Relaxed structures from a DFT study of gaseous Hf(OH)4; name: tetrahydroxohafnium

They can include metastable forms and fragments. An ion may have rearranged or come apart. Learned potentials proposed many of the starting structures.

The neutral form of Hf(OH)4 (4 H, 1 Hf and 4 O atoms, singlet), relaxed in ωB97X-D3(BJ):
9
pbc="F F F"
Hf -0.003 0.004 -0.006
O 0.324 -0.621 -1.812
H 0.512 -1.227 -2.521
O 1.679 0.401 0.87
H 2.407 0.913 1.205
O -1.087 1.61 -0.07
H -1.736 2.234 -0.378
O -0.929 -1.38 0.988
H -1.167 -1.934 1.723

The cation of Hf(OH)4 (4 H, 1 Hf and 4 O atoms, charge +1, doublet), relaxed in ωB97X-D3(BJ):
9
pbc="F F F"
Hf -0.098 -0.29 -0.171
O 0.288 -0.503 -2.004
H 0.41 -0.715 -2.93
O 1.333 0.57 0.996
H 2.023 1.236 0.863
O -0.536 1.639 0.314
H -0.834 2.095 1.115
O -1.055 -1.639 0.733
H -1.531 -2.391 1.084
